Relaxed structures from a DFT study of the reaction N-Ti(NMe2)3* + NH3 → N-Ti(NH2)(NMe2)2* + HNMe2 (co-reactant's ligand exchange; following N-H* + Ti(NMe2)4 → N-Ti(NMe2)3* + HNMe2; the grafted Ti is bonded to one NH of the surface) on β-Si3N4(0001) with 6.0 NH2 and 6.0 NH per nm²

They can include metastable forms and reference structures, such as a clean host or a free molecule. Learned potentials proposed many of the starting structures, and made any amorphous part.

A slab (C6H62N72Si45Ti), relaxed in r2SCAN+rVV10 with the first 60 atoms held:
186
Lattice="13.1581 0 0 -6.5791 11.3953 0 0 0 25" pbc="T T F"
H 10.907 0.976 6
H 6.859 1.361 6
H 1.971 1.461 6
H 4.328 4.775 6
H 0.28 5.159 6
H 8.55 5.26 6
H -2.251 8.573 6
H 6.859 8.958 6
H 1.971 9.058 6
H 4.546 1.866 6.36
H -0.657 2.727 6.36
H 9.269 3.005 6.359
H -2.033 5.664 6.36
H 5.922 6.525 6.36
H 2.689 6.803 6.359
H 4.546 9.463 6.36
H -0.657 10.323 6.36
H -3.89 10.602 6.359
N 8.772 0 7.197
Si 10.487 0.212 7.197
Si 7.731 1.379 7.197
Si 1.52 2.207 7.197
N -0.203 2.392 7.197
N 4.609 2.426 7.197
N 8.752 2.779 7.197
N 2.193 3.798 7.197
Si 3.908 4.011 7.197
Si 1.152 5.177 7.197
Si 8.099 6.006 7.197
N -1.97 6.225 7.197
N 6.376 6.191 7.197
N 2.173 6.577 7.197
N -4.386 7.597 7.197
Si -2.672 7.809 7.197
Si 7.731 8.975 7.197
Si 1.52 9.804 7.197
N -0.203 9.989 7.197
N 4.609 10.023 7.197
N -4.406 10.375 7.197
N 4.386 0 8.649
N 10.985 1.02 8.649
N 1.97 1.372 8.649
N 6.783 1.406 8.649
Si 5.059 1.591 8.649
Si -1.152 2.42 8.649
Si 9.251 3.586 8.649
N -2.193 3.799 8.649
N 4.406 4.818 8.649
N 0.203 5.205 8.649
N 8.549 5.171 8.649
Si -1.52 5.389 8.649
Si 5.427 6.218 8.649
Si 2.672 7.384 8.649
N 4.386 7.597 8.649
N -2.173 8.617 8.649
N 1.97 8.969 8.649
N 6.782 9.003 8.649
Si 5.059 9.188 8.649
Si -1.152 10.017 8.649
Si -3.908 11.183 8.649
Si 10.492 0.2 10.101
Si 7.739 1.39 10.101
Si 1.506 2.208 10.102
N -0.218 2.392 10.094
N 4.616 2.414 10.092
N 8.762 2.791 10.093
N 2.193 3.799 10.132
Si 3.914 3.999 10.1
Si 1.161 5.191 10.103
Si 8.085 6.006 10.101
N -1.96 6.211 10.095
N 6.36 6.191 10.095
N 2.181 6.595 10.099
N -4.387 7.597 10.13
Si -2.665 7.795 10.099
Si 7.737 8.988 10.101
Si 1.506 9.802 10.11
N -0.219 9.987 10.092
N 4.615 10.007 10.096
N -4.402 10.39 10.094
N 2.193 11.394 10.131
Si -1.17 10.008 11.546
N 4.381 0.002 11.637
N 10.993 0.999 11.555
N 1.949 1.377 11.559
N 6.795 1.428 11.553
Si 5.076 1.586 11.551
Si -1.161 2.404 11.556
Si 9.252 3.602 11.553
N -2.188 3.796 11.644
N 4.412 4.799 11.556
N 0.222 5.221 11.561
N 8.534 5.174 11.553
Si -1.499 5.382 11.554
Si 5.415 6.206 11.555
Si 2.662 7.406 11.565
N -2.168 8.597 11.552
N 1.942 8.976 11.577
N 6.793 9.017 11.556
Si 5.071 9.182 11.558
Si -3.915 11.2 11.553
N 4.384 7.596 11.655
N -0.157 2.422 12.94
N 4.557 2.443 12.933
N 8.761 2.731 12.935
N -2.014 6.243 12.934
N 6.426 6.221 12.933
N -0.173 10.043 12.924
N 4.548 10.046 12.941
N -4.398 10.317 12.936
Si 10.469 0.232 13.02
Si 7.726 1.374 13.016
Si 1.536 2.209 13.023
Si 3.902 4.017 13.016
Si 1.146 5.161 13.027
Si 8.12 6.003 13.017
N 2.183 6.522 12.952
Si -2.678 7.814 13.011
Si 7.731 8.954 13.011
Si 1.517 9.821 13.049
N 8.767 0.009 13.172
N 2.196 3.799 13.193
N -4.382 7.593 13.18
H 4.145 1.81 13.618
H 9.515 2.676 13.62
H -0.504 3.092 13.626
H -2.424 5.612 13.621
H 2.95 6.457 13.622
H 6.086 6.894 13.619
H 4.164 9.416 13.641
H -3.638 10.269 13.613
H -0.518 10.725 13.597
N 10.899 1.122 14.433
N 6.737 1.316 14.426
N 2.096 1.37 14.43
N 4.377 4.908 14.419
N 0.144 5.097 14.435
N 8.676 5.175 14.428
H 1.669 8.005 14.404
N -2.219 8.702 14.42
N 6.724 8.897 14.418
H 5.366 5.093 14.519
H -1.23 8.872 14.538
N 1.884 9 14.52
H 6.082 9.671 14.528
H 1.779 0.418 14.55
H 11.88 1.322 14.569
H 6.072 2.061 14.578
H 8.379 4.219 14.561
H -0.508 5.856 14.576
H 10.488 0.689 15.254
H 7.225 1.061 15.275
H 2.008 1.898 15.288
H 3.98 4.557 15.28
H 0.641 4.879 15.287
H 8.613 5.708 15.283
H -2.632 8.36 15.278
H 7.23 8.724 15.276
H -1.167 10.731 15.654
H 3.624 7.237 16.028
H 4.718 9.103 16.245
H 2.544 5.892 16.354
Ti 1.837 9.45 16.398
H 5.427 10.698 16.515
C -1.026 10.762 16.73
C 2.979 6.802 16.793
C 4.678 9.982 16.891
N 3.353 10.563 16.894
H 5.402 0.407 17.056
N 0.283 10.286 17.111
N 1.937 7.716 17.198
H -1.816 10.158 17.201
H 10.636 1.104 17.357
H 3.61 6.493 17.64
C 9.895 0.368 17.703
H 8.913 0.84 17.651
H 0.605 6.166 17.686
H 4.998 9.675 17.899
C 1.019 7.09 18.118
H 0.184 7.75 18.349
C 0.48 10.396 18.548
H 10.123 0.165 18.762
H 1.453 9.988 18.849
H 7.023 0.047 18.881
H 1.512 6.811 19.062
H -0.293 9.842 19.1

A slab (C6H62N72Si45Ti), relaxed in r2SCAN+rVV10 with the first 60 atoms held:
186
Lattice="13.1581 0 0 -6.5791 11.3953 0 0 0 25" pbc="T T F"
H 10.907 0.976 6
H 6.859 1.361 6
H 1.971 1.461 6
H 4.328 4.775 6
H 0.28 5.159 6
H 8.55 5.26 6
H -2.251 8.573 6
H 6.859 8.958 6
H 1.971 9.058 6
H 4.546 1.866 6.36
H -0.657 2.727 6.36
H 9.269 3.005 6.359
H -2.033 5.664 6.36
H 5.922 6.525 6.36
H 2.689 6.803 6.359
H 4.546 9.463 6.36
H -0.657 10.323 6.36
H -3.89 10.602 6.359
N 8.772 0 7.197
Si 10.487 0.212 7.197
Si 7.731 1.379 7.197
Si 1.52 2.207 7.197
N -0.203 2.392 7.197
N 4.609 2.426 7.197
N 8.752 2.779 7.197
N 2.193 3.798 7.197
Si 3.908 4.011 7.197
Si 1.152 5.177 7.197
Si 8.099 6.006 7.197
N -1.97 6.225 7.197
N 6.376 6.191 7.197
N 2.173 6.577 7.197
N -4.386 7.597 7.197
Si -2.672 7.809 7.197
Si 7.731 8.975 7.197
Si 1.52 9.804 7.197
N -0.203 9.989 7.197
N 4.609 10.023 7.197
N -4.406 10.375 7.197
N 4.386 0 8.649
N 10.985 1.02 8.649
N 1.97 1.372 8.649
N 6.783 1.406 8.649
Si 5.059 1.591 8.649
Si -1.152 2.42 8.649
Si 9.251 3.586 8.649
N -2.193 3.799 8.649
N 4.406 4.818 8.649
N 0.203 5.205 8.649
N 8.549 5.171 8.649
Si -1.52 5.389 8.649
Si 5.427 6.218 8.649
Si 2.672 7.384 8.649
N 4.386 7.597 8.649
N -2.173 8.617 8.649
N 1.97 8.969 8.649
N 6.782 9.003 8.649
Si 5.059 9.188 8.649
Si -1.152 10.017 8.649
Si -3.908 11.183 8.649
Si 10.492 0.199 10.1
Si 7.74 1.387 10.101
Si 1.505 2.209 10.101
N -0.22 2.393 10.095
N 4.618 2.414 10.094
N 8.762 2.791 10.095
N 2.192 3.8 10.131
Si 3.914 3.998 10.1
Si 1.159 5.19 10.102
Si 8.085 6.006 10.102
N -1.962 6.21 10.096
N 6.36 6.191 10.095
N 2.181 6.592 10.096
N -4.386 7.597 10.13
Si -2.665 7.797 10.099
Si 7.738 8.987 10.1
Si 1.507 9.8 10.112
N -0.217 9.987 10.092
N 4.615 10.007 10.096
N -4.4 10.388 10.092
N 2.194 11.391 10.13
Si -3.909 11.201 11.548
N 4.387 0.002 11.638
N 10.99 0.999 11.554
N 1.954 1.377 11.552
N 6.799 1.418 11.552
Si 5.082 1.585 11.552
Si -1.165 2.406 11.558
Si 9.242 3.6 11.559
N 4.414 4.797 11.556
N 0.215 5.221 11.558
N 8.528 5.175 11.558
Si -1.506 5.387 11.561
Si 5.415 6.205 11.555
Si 2.665 7.402 11.558
N -2.167 8.601 11.55
N 1.94 8.968 11.577
N 6.792 9.016 11.555
Si 5.072 9.182 11.557
Si -1.163 10.009 11.551
N 10.963 3.798 11.656
N 4.385 7.595 11.651
N -0.152 2.42 12.935
N 4.576 2.446 12.938
N 8.741 2.727 12.941
N 6.417 6.221 12.941
N -2.019 6.258 12.943
N 2.199 6.502 12.94
N -0.168 10.038 12.936
N 4.56 10.046 12.943
N -4.4 10.326 12.927
Si 10.47 0.225 13.017
Si 7.721 1.357 13.022
Si 1.541 2.202 13.018
Si 3.906 4.011 13.014
Si 1.15 5.148 13.015
Si 8.112 6.008 13.019
Si -2.691 7.831 13.01
Si 7.727 8.969 13.01
Si 1.524 9.799 13.062
N 2.201 3.79 13.18
N 8.766 7.598 13.178
N 2.192 11.391 13.179
H 4.176 1.812 13.628
H 9.499 2.683 13.623
H -0.494 3.086 13.626
H -2.443 5.626 13.622
H 2.989 6.395 13.579
H 6.078 6.898 13.622
H 4.179 9.418 13.648
H -3.641 10.27 13.606
H -0.501 10.745 13.592
H 1.851 7.934 14.297
N 10.918 1.141 14.406
N 6.739 1.254 14.431
N 2.101 1.371 14.427
N 4.344 4.911 14.427
N 0.149 5.085 14.422
N 8.672 5.18 14.43
N -2.269 8.775 14.394
N 6.747 8.928 14.436
H -0.515 5.84 14.529
N 1.945 8.937 14.491
H -1.302 9.057 14.469
H 1.795 0.417 14.554
H 11.896 1.334 14.565
H 8.363 4.227 14.564
H 5.326 5.109 14.557
H 6.09 9.686 14.566
H 6.092 1.985 14.677
H 7.166 0.796 15.225
H 10.433 0.892 15.253
H 2.02 1.904 15.282
H 3.921 4.567 15.279
H 0.671 4.947 15.277
H 8.605 5.716 15.284
H -2.644 8.447 15.272
H 7.288 8.771 15.276
H 3.769 7.138 15.763
H -0.485 7.999 15.993
H 5.404 7.702 16.055
Ti 2.123 9.197 16.404
C 4.421 7.573 16.524
H 8.617 1.526 16.777
H -0.396 6.454 16.836
C -0.234 7.536 16.947
H 9.947 0.378 17.029
N 3.883 8.825 17.019
N 1.463 10.891 17.044
H 6.263 0.628 17.223
C 8.919 0.613 17.315
H 4.516 6.836 17.338
N 1.131 7.832 17.311
H -0.524 10.273 17.323
C 0.14 11.094 17.597
H -0.95 7.891 17.706
H 5.679 9.717 17.68
C 4.692 9.408 18.058
H 1.512 5.996 18.282
H 8.935 0.858 18.389
C 1.545 7.08 18.474
H 4.207 10.284 18.49
H 0.165 11.163 18.695
H 2.561 7.346 18.764
H 4.87 8.69 18.873
H 0.883 7.272 19.331

A slab (C6H62N72Si45Ti), relaxed in r2SCAN+rVV10 with the first 60 atoms held:
186
Lattice="13.1581 0 0 -6.5791 11.3953 0 0 0 25" pbc="T T F"
H 10.907 0.976 6
H 6.859 1.361 6
H 1.971 1.461 6
H 4.328 4.775 6
H 0.28 5.159 6
H 8.55 5.26 6
H -2.251 8.573 6
H 6.859 8.958 6
H 1.971 9.058 6
H 4.546 1.866 6.36
H -0.657 2.727 6.36
H 9.269 3.005 6.359
H -2.033 5.664 6.36
H 5.922 6.525 6.36
H 2.689 6.803 6.359
H 4.546 9.463 6.36
H -0.657 10.323 6.36
H -3.89 10.602 6.359
N 8.772 0 7.197
Si 10.487 0.212 7.197
Si 7.731 1.379 7.197
Si 1.52 2.207 7.197
N -0.203 2.392 7.197
N 4.609 2.426 7.197
N 8.752 2.779 7.197
N 2.193 3.798 7.197
Si 3.908 4.011 7.197
Si 1.152 5.177 7.197
Si 8.099 6.006 7.197
N -1.97 6.225 7.197
N 6.376 6.191 7.197
N 2.173 6.577 7.197
N -4.386 7.597 7.197
Si -2.672 7.809 7.197
Si 7.731 8.975 7.197
Si 1.52 9.804 7.197
N -0.203 9.989 7.197
N 4.609 10.023 7.197
N -4.406 10.375 7.197
N 4.386 0 8.649
N 10.985 1.02 8.649
N 1.97 1.372 8.649
N 6.783 1.406 8.649
Si 5.059 1.591 8.649
Si -1.152 2.42 8.649
Si 9.251 3.586 8.649
N -2.193 3.799 8.649
N 4.406 4.818 8.649
N 0.203 5.205 8.649
N 8.549 5.171 8.649
Si -1.52 5.389 8.649
Si 5.427 6.218 8.649
Si 2.672 7.384 8.649
N 4.386 7.597 8.649
N -2.173 8.617 8.649
N 1.97 8.969 8.649
N 6.782 9.003 8.649
Si 5.059 9.188 8.649
Si -1.152 10.017 8.649
Si -3.908 11.183 8.649
N 8.774 0 10.129
Si 10.496 0.202 10.111
Si 7.74 1.39 10.1
Si 1.503 2.208 10.102
N -0.222 2.39 10.098
N 4.617 2.414 10.094
N 8.763 2.792 10.097
N 2.192 3.798 10.132
Si 3.914 3.999 10.102
Si 1.16 5.189 10.099
Si 8.086 6.005 10.102
N -1.962 6.21 10.095
N 6.362 6.187 10.094
N 2.183 6.588 10.092
N -4.386 7.596 10.131
Si -2.665 7.797 10.101
Si 7.739 8.987 10.101
Si 1.506 9.806 10.1
N -0.219 9.99 10.091
N 4.619 10.01 10.095
N -4.4 10.39 10.094
Si 2.674 7.401 11.548
Si -1.169 10.011 11.548
N 4.383 0.006 11.64
N 10.994 0.992 11.578
N 1.946 1.379 11.559
N 6.797 1.423 11.552
Si 5.078 1.59 11.555
Si -1.166 2.4 11.562
Si 9.248 3.598 11.56
N 4.414 4.798 11.557
N 0.218 5.222 11.555
N 8.531 5.172 11.559
Si -1.503 5.385 11.555
Si 5.418 6.205 11.554
N 4.391 7.594 11.639
N -2.169 8.601 11.553
N 1.949 8.968 11.551
N 6.797 9.017 11.556
Si 5.077 9.182 11.555
Si -3.913 11.203 11.554
N -2.191 3.796 11.654
N -0.156 2.436 12.947
N 4.569 2.453 12.94
N 8.756 2.716 12.943
N 6.423 6.222 12.939
N -2.021 6.251 12.935
N 2.195 6.523 12.93
N -0.168 10.031 12.925
N 4.554 10.03 12.938
N -4.399 10.324 12.934
Si 7.723 1.351 13.015
Si 1.542 2.214 13.023
Si 3.904 4.024 13.022
Si 1.156 5.171 13.01
Si 8.117 6.01 13.019
Si -2.681 7.827 13.017
Si 7.729 8.965 13.016
Si 1.524 9.805 13.007
Si 10.476 0.211 13.058
N 2.197 3.803 13.188
N -4.385 7.598 13.184
N 2.19 11.385 13.169
H 4.167 1.818 13.628
H 9.496 2.696 13.643
H -0.483 3.149 13.601
H -2.435 5.619 13.619
H 2.952 6.476 13.612
H 6.081 6.899 13.619
H 4.187 9.391 13.639
H -3.645 10.284 13.619
H -0.496 10.717 13.605
N 6.735 1.249 14.426
H 11.977 1.266 14.357
N 2.098 1.376 14.428
N 4.344 4.927 14.431
N 0.152 5.137 14.414
N 8.67 5.17 14.43
N -2.239 8.727 14.424
N 6.741 8.911 14.433
N 2.006 8.956 14.436
N 10.997 0.991 14.508
H -0.519 5.888 14.506
H 1.696 7.993 14.489
H 1.782 0.426 14.565
H 6.09 2.004 14.608
H 8.325 4.229 14.56
H 5.324 5.129 14.564
H -1.263 8.95 14.552
H 6.109 9.684 14.591
H 7.3 1.026 15.238
H 2.054 1.908 15.285
H 3.913 4.602 15.285
H 0.663 4.995 15.274
H 8.596 5.707 15.283
H -2.668 8.411 15.282
H 7.261 8.699 15.274
H 1.73 9.461 15.27
H -0.176 2.82 15.846
H 3.748 9.4 15.935
Ti 10.747 0.838 16.425
H 5.224 8.654 16.532
H 8.98 3.021 16.668
H 7.339 2.38 16.815
C 4.408 9.337 16.804
C -0.396 3.025 16.893
N 8.893 0.94 16.97
H -0.645 4.093 16.974
C 8.369 2.276 17.186
N 4.904 10.64 17.195
H 0.496 11.296 17.271
N 11.677 2.202 17.361
H 0.52 2.852 17.482
H 1.97 10.343 17.526
H 3.845 8.862 17.623
C 1.529 11.333 17.653
H 6.769 9.932 17.875
C 5.912 10.53 18.224
H 8.351 2.538 18.256
H 12.86 0.118 18.513
H 8.042 0.136 18.735
C 11.335 2.471 18.74
H 10.99 3.506 18.878
H 10.545 1.799 19.083
H 5.519 10.029 19.122
H -0.953 2.326 19.399

A slab (C6H62N72Si45Ti), relaxed in r2SCAN+rVV10 with the first 60 atoms held:
186
Lattice="13.1581 0 0 -6.5791 11.3953 0 0 0 25" pbc="T T F"
H 10.907 0.976 6
H 6.859 1.361 6
H 1.971 1.461 6
H 4.328 4.775 6
H 0.28 5.159 6
H 8.55 5.26 6
H -2.251 8.573 6
H 6.859 8.958 6
H 1.971 9.058 6
H 4.546 1.866 6.36
H -0.657 2.727 6.36
H 9.268 3.005 6.359
H -2.033 5.664 6.36
H 5.922 6.525 6.36
H 2.69 6.803 6.359
H 4.546 9.463 6.36
H -0.657 10.323 6.36
H -3.89 10.602 6.359
N 8.772 0 7.197
Si 10.487 0.212 7.197
Si 7.731 1.378 7.197
Si 1.52 2.207 7.197
N -0.203 2.392 7.197
N 4.609 2.426 7.197
N 8.752 2.779 7.197
N 2.193 3.798 7.197
Si 3.908 4.011 7.197
Si 1.152 5.177 7.197
Si 8.099 6.006 7.197
N -1.97 6.225 7.197
N 6.376 6.19 7.197
N 2.173 6.577 7.197
N -4.386 7.597 7.197
Si -2.672 7.809 7.197
Si 7.731 8.975 7.197
Si 1.52 9.804 7.197
N -0.203 9.989 7.197
N 4.609 10.023 7.197
N -4.406 10.375 7.197
N 4.386 0 8.649
N 10.985 1.02 8.649
N 1.97 1.372 8.649
N 6.782 1.406 8.649
Si 5.059 1.591 8.649
Si -1.152 2.42 8.649
Si 9.251 3.586 8.649
N -2.193 3.798 8.649
N 4.406 4.818 8.649
N 0.203 5.205 8.649
N 8.549 5.171 8.649
Si -1.52 5.39 8.649
Si 5.427 6.218 8.649
Si 2.672 7.384 8.649
N 4.386 7.597 8.649
N -2.173 8.617 8.649
N 1.97 8.969 8.649
N 6.782 9.003 8.649
Si 5.059 9.188 8.649
Si -1.152 10.017 8.649
Si -3.908 11.183 8.649
Si 10.492 0.2 10.101
Si 7.739 1.39 10.101
Si 1.506 2.209 10.102
N -0.218 2.392 10.094
N 4.615 2.413 10.093
N 8.762 2.791 10.093
N 2.193 3.8 10.132
Si 3.914 3.998 10.101
Si 1.16 5.191 10.104
Si 8.085 6.006 10.102
N -1.961 6.211 10.095
N 6.359 6.191 10.095
N 2.181 6.595 10.1
N -4.387 7.597 10.131
Si -2.666 7.796 10.1
Si 7.736 8.987 10.101
Si 1.506 9.803 10.111
N -0.219 9.987 10.092
N 4.615 10.008 10.097
N -4.402 10.39 10.094
N 2.193 11.394 10.13
Si -1.169 10.007 11.547
N 4.381 0.001 11.638
N 10.994 0.999 11.554
N 1.949 1.377 11.558
N 6.794 1.428 11.554
Si 5.076 1.585 11.552
Si -1.161 2.405 11.556
Si 9.251 3.602 11.553
N -2.188 3.796 11.643
N 4.412 4.799 11.556
N 0.221 5.222 11.561
N 8.533 5.174 11.554
Si -1.5 5.382 11.554
Si 5.415 6.206 11.556
Si 2.662 7.406 11.565
N -2.168 8.597 11.553
N 1.943 8.976 11.578
N 6.792 9.018 11.556
Si 5.071 9.182 11.559
Si -3.915 11.2 11.554
N 4.383 7.596 11.655
N -0.156 2.424 12.938
N 4.557 2.443 12.933
N 8.761 2.73 12.935
N -2.017 6.243 12.934
N 6.425 6.221 12.934
N -0.173 10.041 12.925
N 4.548 10.046 12.941
N -4.4 10.318 12.937
Si 10.47 0.233 13.018
Si 7.726 1.373 13.016
Si 1.537 2.21 13.022
Si 3.902 4.017 13.016
Si 1.146 5.161 13.027
Si 8.119 6.003 13.018
N 2.182 6.524 12.953
Si -2.679 7.815 13.012
Si 7.729 8.955 13.013
Si 1.518 9.821 13.051
N 8.768 0.009 13.172
N 2.197 3.799 13.192
N -4.384 7.593 13.181
H 4.148 1.81 13.619
H 9.514 2.676 13.621
H -0.504 3.092 13.625
H -2.428 5.611 13.62
H 2.948 6.458 13.623
H 6.084 6.893 13.62
H 4.168 9.418 13.644
H -3.641 10.273 13.616
H -0.521 10.718 13.601
N 10.902 1.125 14.428
N 6.736 1.315 14.427
N 2.096 1.373 14.43
N 4.377 4.906 14.421
N 0.143 5.094 14.434
N 8.675 5.174 14.428
H 1.668 8.012 14.425
N -2.22 8.703 14.42
N 6.722 8.897 14.42
H 5.366 5.091 14.519
H -1.228 8.862 14.538
N 1.884 9.008 14.529
H 6.083 9.671 14.536
H 1.778 0.421 14.551
H 11.884 1.324 14.558
H 6.074 2.062 14.579
H 8.379 4.218 14.561
H -0.514 5.849 14.571
H 10.499 0.683 15.248
H 7.225 1.06 15.275
H 2.006 1.902 15.287
H 3.986 4.544 15.28
H 0.642 4.883 15.287
H 8.615 5.708 15.283
H -2.635 8.362 15.277
H 7.23 8.72 15.277
H -1.145 10.69 15.67
H 3.623 7.27 15.968
H 2.603 5.914 16.424
H 4.765 9.124 16.359
Ti 1.871 9.471 16.405
H 5.453 10.743 16.522
C -0.999 10.747 16.744
C 3.045 6.851 16.794
C 4.705 10.049 16.938
N 3.375 10.615 16.882
H 5.412 0.395 17.048
N 0.319 10.302 17.127
N 2.01 7.757 17.239
H -1.775 10.139 17.233
H 10.632 1.178 17.294
H 8.902 0.914 17.542
C 9.884 0.449 17.642
H 3.745 6.592 17.604
H 0.731 6.205 17.854
H 5.013 9.82 17.971
C 1.161 7.145 18.233
H 0.336 7.803 18.501
C 0.525 10.453 18.559
H 10.08 0.287 18.715
H 7.054 0.113 18.863
H 1.505 10.069 18.864
H -0.237 9.905 19.131
H 1.717 6.897 19.15

A slab (C6H62N72Si45Ti), relaxed in r2SCAN+rVV10 with the first 60 atoms held:
186
Lattice="13.1581 0 0 -6.5791 11.3953 0 0 0 27.5" pbc="T T F"
H 10.907 0.976 6
H 6.859 1.361 6
H 1.971 1.461 6
H 4.328 4.775 6
H 0.28 5.159 6
H 8.55 5.26 6
H -2.251 8.573 6
H 6.859 8.958 6
H 1.971 9.058 6
H 4.546 1.866 6.36
H -0.657 2.727 6.36
H 9.268 3.005 6.359
H -2.033 5.664 6.36
H 5.922 6.525 6.36
H 2.69 6.803 6.359
H 4.546 9.463 6.36
H -0.657 10.323 6.36
H -3.89 10.602 6.359
N 8.772 0 7.197
Si 10.487 0.212 7.197
Si 7.731 1.378 7.197
Si 1.52 2.207 7.197
N -0.203 2.392 7.197
N 4.609 2.426 7.197
N 8.752 2.779 7.197
N 2.193 3.798 7.197
Si 3.908 4.011 7.197
Si 1.152 5.177 7.197
Si 8.099 6.006 7.197
N -1.97 6.225 7.197
N 6.376 6.19 7.197
N 2.173 6.577 7.197
N -4.386 7.597 7.197
Si -2.672 7.809 7.197
Si 7.731 8.975 7.197
Si 1.52 9.804 7.197
N -0.203 9.989 7.197
N 4.609 10.023 7.197
N -4.406 10.375 7.197
N 4.386 0 8.649
N 10.985 1.02 8.649
N 1.97 1.372 8.649
N 6.782 1.406 8.649
Si 5.059 1.591 8.649
Si -1.152 2.42 8.649
Si 9.251 3.586 8.649
N -2.193 3.798 8.649
N 4.406 4.818 8.649
N 0.203 5.205 8.649
N 8.549 5.171 8.649
Si -1.52 5.39 8.649
Si 5.427 6.218 8.649
Si 2.672 7.384 8.649
N 4.386 7.597 8.649
N -2.173 8.617 8.649
N 1.97 8.969 8.649
N 6.782 9.003 8.649
Si 5.059 9.188 8.649
Si -1.152 10.017 8.649
Si -3.908 11.183 8.649
Si 10.492 0.2 10.101
Si 7.739 1.39 10.101
Si 1.506 2.209 10.102
N -0.218 2.392 10.094
N 4.615 2.413 10.093
N 8.762 2.791 10.093
N 2.193 3.8 10.132
Si 3.914 3.998 10.101
Si 1.16 5.191 10.104
Si 8.085 6.006 10.102
N -1.961 6.211 10.095
N 6.359 6.191 10.095
N 2.181 6.595 10.1
N -4.387 7.597 10.131
Si -2.666 7.796 10.1
Si 7.736 8.987 10.101
Si 1.506 9.802 10.111
N -0.219 9.987 10.092
N 4.615 10.007 10.097
N -4.402 10.39 10.094
N 2.193 11.394 10.13
Si -1.169 10.007 11.547
N 4.381 0.001 11.637
N 10.994 0.999 11.554
N 1.949 1.377 11.558
N 6.794 1.428 11.553
Si 5.075 1.585 11.551
Si -1.161 2.405 11.556
Si 9.251 3.602 11.553
N -2.188 3.796 11.643
N 4.412 4.799 11.556
N 0.221 5.222 11.561
N 8.533 5.174 11.554
Si -1.5 5.382 11.554
Si 5.415 6.206 11.556
Si 2.662 7.406 11.565
N -2.169 8.597 11.553
N 1.943 8.976 11.578
N 6.792 9.018 11.556
Si 5.071 9.182 11.559
Si -3.915 11.2 11.554
N 4.383 7.596 11.655
N -0.156 2.423 12.939
N 4.557 2.442 12.933
N 8.761 2.73 12.935
N -2.016 6.243 12.934
N 6.425 6.221 12.934
N -0.173 10.042 12.925
N 4.548 10.046 12.941
N -4.4 10.318 12.937
Si 10.47 0.233 13.018
Si 7.726 1.373 13.016
Si 1.537 2.21 13.022
Si 3.903 4.016 13.016
Si 1.146 5.161 13.027
Si 8.119 6.004 13.018
N 2.182 6.524 12.954
Si -2.679 7.815 13.012
Si 7.729 8.955 13.013
Si 1.517 9.821 13.051
N 8.767 0.009 13.171
N 2.197 3.799 13.192
N -4.383 7.594 13.181
H 4.148 1.81 13.619
H 9.514 2.675 13.621
H -0.504 3.091 13.625
H -2.427 5.612 13.62
H 2.948 6.458 13.623
H 6.085 6.894 13.62
H 4.168 9.418 13.644
H -3.641 10.272 13.615
H -0.521 10.718 13.601
N 10.901 1.125 14.429
N 6.736 1.314 14.427
N 2.096 1.372 14.43
N 4.378 4.905 14.421
N 0.143 5.094 14.434
N 8.676 5.175 14.428
H 1.668 8.012 14.422
N -2.22 8.703 14.421
N 6.722 8.896 14.42
H 5.368 5.091 14.516
H -1.228 8.863 14.54
N 1.883 9.007 14.527
H 6.083 9.67 14.536
H 1.779 0.42 14.551
H 11.883 1.323 14.561
H 6.075 2.062 14.579
H 8.379 4.218 14.561
H -0.514 5.848 14.572
H 10.494 0.685 15.249
H 7.226 1.061 15.275
H 2.007 1.901 15.287
H 3.991 4.541 15.28
H 0.641 4.88 15.287
H 8.615 5.708 15.284
H -2.636 8.363 15.277
H 7.23 8.719 15.277
H -1.153 10.703 15.672
H 3.618 7.274 15.958
H 4.754 9.125 16.348
H 2.59 5.917 16.392
Ti 1.864 9.468 16.404
H 5.443 10.743 16.516
C -1.005 10.753 16.746
C 3.036 6.847 16.777
C 4.696 10.046 16.931
N 3.366 10.613 16.882
H 5.415 0.401 17.056
N 0.311 10.298 17.125
N 2.004 7.751 17.233
H -1.784 10.148 17.233
H 10.623 1.175 17.298
C 9.877 0.445 17.647
H 8.895 0.909 17.551
H 3.733 6.572 17.584
H 0.719 6.198 17.833
H 5.008 9.812 17.962
C 1.156 7.131 18.221
H 0.335 7.789 18.501
C 0.52 10.438 18.558
H 10.077 0.279 18.718
H 7.055 0.095 18.869
H 1.499 10.046 18.859
H 1.714 6.868 19.134
H -0.244 9.889 19.127
